Relaxed structures from a DFT study of interstitial C at the asymmetric 40.5° grain boundary (5 -14 3)/(-5 -13 6) (Σ23) in bcc Mo

They can include metastable forms and reference structures, such as a clean host or a free molecule. Learned potentials proposed many of the starting structures, and made any amorphous part.

The boundary with its guests taken out again (Mo286), relaxed in r2SCAN:
286
Lattice="10.4499 0 -0.0018 0.95 14.4074 0.0138 0.9216 4.1941 30.1938" pbc="T T T"
Mo 0.707 4.619 0.064
Mo 5.931 4.62 0.063
Mo 2.142 13.808 0.33
Mo 7.366 13.806 0.336
Mo 2.611 8.609 0.537
Mo 7.837 8.609 0.537
Mo 3.087 3.423 0.692
Mo 8.313 3.423 0.696
Mo 4.513 12.607 0.96
Mo 9.738 12.61 0.962
Mo 4.988 7.423 1.161
Mo 10.215 7.424 1.161
Mo 0.237 2.238 1.313
Mo 5.462 2.238 1.314
Mo 1.66 11.416 1.599
Mo 6.889 11.417 1.6
Mo 2.134 6.239 1.758
Mo 7.361 6.239 1.76
Mo 2.62 1.031 1.944
Mo 7.845 1.032 1.95
Mo 4.032 10.233 2.223
Mo 9.257 10.232 2.227
Mo 4.514 5.061 2.377
Mo 9.736 5.058 2.381
Mo 5.941 14.245 2.575
Mo 11.162 14.245 2.58
Mo 1.191 9.048 2.864
Mo 6.414 9.045 2.863
Mo 1.659 3.865 2.96
Mo 6.879 3.868 2.956
Mo 3.094 13.033 3.253
Mo 8.321 13.04 3.265
Mo 3.547 7.865 3.449
Mo 8.776 7.869 3.446
Mo 4.048 2.674 3.578
Mo 9.275 2.67 3.58
Mo 5.437 11.854 3.875
Mo 10.658 11.861 3.879
Mo 0.724 6.665 4.07
Mo 5.951 6.668 4.069
Mo 1.205 1.475 4.178
Mo 6.43 1.485 4.195
Mo 2.608 10.674 4.521
Mo 7.835 10.674 4.522
Mo 3.062 5.482 4.658
Mo 8.29 5.481 4.659
Mo 4.566 14.667 4.814
Mo 9.768 14.674 4.851
Mo 4.976 9.502 5.132
Mo 10.201 9.51 5.138
Mo 5.459 4.29 5.279
Mo 10.698 4.276 5.283
Mo 1.66 13.49 5.443
Mo 6.891 13.495 5.448
Mo 2.612 3.121 5.778
Mo 7.837 3.126 5.766
Mo 2.118 8.283 5.823
Mo 7.343 8.279 5.823
Mo 4.522 7.097 6.221
Mo 9.762 7.099 6.218
Mo 3.975 12.362 6.342
Mo 10.193 1.878 6.436
Mo 9.198 12.391 6.376
Mo 4.984 1.902 6.459
Mo 6.272 11.13 6.745
Mo 1.048 11.148 6.751
Mo 3.259 15.183 6.963
Mo 1.565 5.899 7.147
Mo 6.82 5.916 7.137
Mo 8.395 15.247 7.096
Mo 3.566 9.883 7.384
Mo 8.793 9.884 7.38
Mo 3.87 4.591 7.524
Mo 9.15 4.57 7.521
Mo 5.975 13.958 7.77
Mo 11.232 14.041 7.798
Mo 6.641 3.257 8.018
Mo 1.409 2.945 8.131
Mo 0.776 9.026 8.252
Mo 6.001 9.02 8.257
Mo 4.134 6.991 8.647
Mo 9.355 6.984 8.641
Mo 2.255 11.78 8.924
Mo 7.471 11.754 8.924
Mo 9.206 2.045 9.192
Mo 4.006 2.073 9.199
Mo 8.755 14.001 9.198
Mo 3.494 14.094 9.179
Mo 5.387 4.517 9.679
Mo 10.663 4.504 9.653
Mo 6.79 6.736 9.811
Mo 1.567 6.751 9.807
Mo 3.085 8.991 9.932
Mo 8.308 8.979 9.931
Mo 4.605 11.291 9.871
Mo 9.85 11.256 9.868
Mo 6.373 1.578 10.383
Mo 5.941 13.63 10.362
Mo 11.168 13.616 10.379
Mo 1.134 1.582 10.491
Mo 2.598 3.9 10.696
Mo 7.829 3.893 10.681
Mo 3.974 6.199 11.094
Mo 9.209 6.183 11.077
Mo 5.43 8.519 11.154
Mo 10.657 8.515 11.154
Mo 1.681 10.784 11.295
Mo 6.901 10.78 11.295
Mo 3.107 13.127 11.56
Mo 8.318 13.118 11.573
Mo 4.498 15.489 11.737
Mo 9.707 15.478 11.733
Mo 4.966 3.357 12.015
Mo 10.178 3.36 12.005
Mo 1.166 5.701 12.276
Mo 6.394 5.699 12.271
Mo 2.59 8.016 12.444
Mo 7.817 8.011 12.441
Mo 4.046 10.33 12.562
Mo 9.269 10.322 12.56
Mo 5.454 12.624 12.75
Mo 10.684 12.619 12.755
Mo 1.657 14.967 12.99
Mo 6.88 14.966 12.979
Mo 2.113 2.869 13.212
Mo 7.334 2.861 13.188
Mo 3.538 5.176 13.484
Mo 8.761 5.173 13.48
Mo 4.963 7.515 13.683
Mo 10.187 7.508 13.679
Mo 1.176 9.816 13.835
Mo 6.4 9.817 13.835
Mo 2.608 12.132 14.011
Mo 7.832 12.13 14.009
Mo 4.037 14.472 14.241
Mo 9.258 14.468 14.233
Mo 4.496 2.366 14.477
Mo 9.718 2.362 14.472
Mo 0.694 4.68 14.72
Mo 5.919 4.68 14.724
Mo 2.12 7.004 14.932
Mo 7.343 7.002 14.931
Mo 3.547 9.316 15.095
Mo 8.769 9.315 15.094
Mo 4.973 11.629 15.259
Mo 10.196 11.627 15.258
Mo 6.398 13.951 15.466
Mo 11.623 13.951 15.47
Mo 2.598 16.269 15.718
Mo 7.82 16.265 15.713
Mo 8.28 4.159 15.949
Mo 3.058 4.162 15.957
Mo 4.484 6.501 16.181
Mo 9.708 6.499 16.178
Mo 5.916 8.814 16.355
Mo 11.141 8.814 16.355
Mo 2.129 11.122 16.511
Mo 7.353 11.116 16.507
Mo 3.555 13.458 16.71
Mo 8.778 13.455 16.705
Mo 4.982 15.77 17.001
Mo 10.203 15.762 16.978
Mo 5.436 3.665 17.211
Mo 10.659 3.663 17.2
Mo 1.632 6.012 17.435
Mo 6.862 6.007 17.44
Mo 3.047 8.308 17.63
Mo 8.271 8.301 17.628
Mo 4.5 10.62 17.749
Mo 9.726 10.615 17.746
Mo 5.923 12.932 17.919
Mo 11.15 12.93 17.914
Mo 2.138 15.27 18.184
Mo 7.35 15.274 18.174
Mo 7.818 3.142 18.453
Mo 2.609 3.152 18.457
Mo 3.998 5.513 18.617
Mo 9.209 5.504 18.629
Mo 10.635 7.847 18.895
Mo 5.415 7.851 18.894
Mo 1.659 10.116 19.036
Mo 6.886 10.111 19.035
Mo 3.108 12.448 19.113
Mo 8.342 12.432 19.096
Mo 4.487 14.737 19.509
Mo 9.718 14.731 19.493
Mo 11.183 17.049 19.699
Mo 1.148 5.014 19.81
Mo 6.375 5.001 19.828
Mo 5.943 17.052 19.807
Mo 7.711 7.34 20.319
Mo 2.466 7.374 20.321
Mo 9.231 9.639 20.258
Mo 4.008 9.652 20.259
Mo 5.527 11.895 20.379
Mo 10.749 11.88 20.383
Mo 1.653 14.126 20.537
Mo 6.929 14.113 20.511
Mo 8.822 4.537 21.011
Mo 3.561 4.63 20.991
Mo 3.11 16.586 20.998
Mo 8.31 16.557 20.991
Mo 4.845 6.877 21.266
Mo 10.061 6.851 21.266
Mo 2.961 11.647 21.549
Mo 8.183 11.64 21.542
Mo 6.315 9.611 21.933
Mo 11.54 9.604 21.938
Mo 10.907 15.686 22.059
Mo 5.675 15.374 22.171
Mo 1.084 4.59 22.392
Mo 6.341 4.672 22.42
Mo 8.446 14.04 22.666
Mo 3.167 14.06 22.669
Mo 3.523 8.747 22.809
Mo 8.751 8.748 22.806
Mo 10.751 12.731 23.043
Mo 3.921 3.384 23.093
Mo 5.496 12.714 23.052
Mo 9.057 3.448 23.227
Mo 6.044 7.5 23.444
Mo 11.268 7.483 23.439
Mo 7.332 16.728 23.731
Mo 3.118 6.239 23.813
Mo 8.341 6.268 23.848
Mo 2.123 16.752 23.754
Mo 2.555 11.532 23.972
Mo 7.794 11.534 23.969
Mo 10.198 10.348 24.366
Mo 4.973 10.351 24.367
Mo 4.479 15.505 24.424
Mo 9.704 15.509 24.412
Mo 5.425 5.136 24.742
Mo 10.656 5.141 24.747
Mo 6.857 14.341 24.911
Mo 1.618 14.354 24.907
Mo 2.115 9.12 25.052
Mo 7.34 9.128 25.058
Mo 2.548 3.957 25.338
Mo 7.75 3.964 25.376
Mo 4.026 13.15 25.531
Mo 9.254 13.149 25.532
Mo 4.481 7.957 25.667
Mo 9.708 7.957 25.669
Mo 5.886 17.145 25.994
Mo 11.111 17.155 26.012
Mo 6.365 11.963 26.121
Mo 11.592 11.965 26.12
Mo 1.658 6.769 26.311
Mo 6.879 6.776 26.315
Mo 3.041 15.961 26.609
Mo 8.268 15.956 26.612
Mo 3.54 10.761 26.743
Mo 8.769 10.766 26.741
Mo 3.995 5.591 26.925
Mo 9.222 5.597 26.936
Mo 5.437 14.762 27.233
Mo 10.657 14.765 27.23
Mo 5.902 9.585 27.327
Mo 11.126 9.583 27.326
Mo 1.154 4.386 27.61
Mo 6.375 4.386 27.615
Mo 2.58 13.573 27.809
Mo 7.803 13.57 27.812
Mo 3.059 8.398 27.962
Mo 8.284 8.398 27.967
Mo 4.471 17.598 28.24
Mo 9.696 17.599 28.246
Mo 4.956 12.392 28.43
Mo 10.182 12.392 28.432
Mo 5.427 7.213 28.59
Mo 10.656 7.215 28.591
Mo 6.855 16.393 28.876
Mo 12.079 16.393 28.877
Mo 2.101 11.207 29.029
Mo 7.328 11.207 29.029
Mo 2.578 6.02 29.228
Mo 7.804 6.024 29.23
Mo 4.004 15.208 29.493
Mo 9.229 15.207 29.498
Mo 4.479 10.022 29.653
Mo 9.705 10.022 29.653
Mo 4.95 4.825 29.854
Mo 10.174 4.823 29.86
Mo 6.385 14.01 30.127
Mo 11.609 14.012 30.126
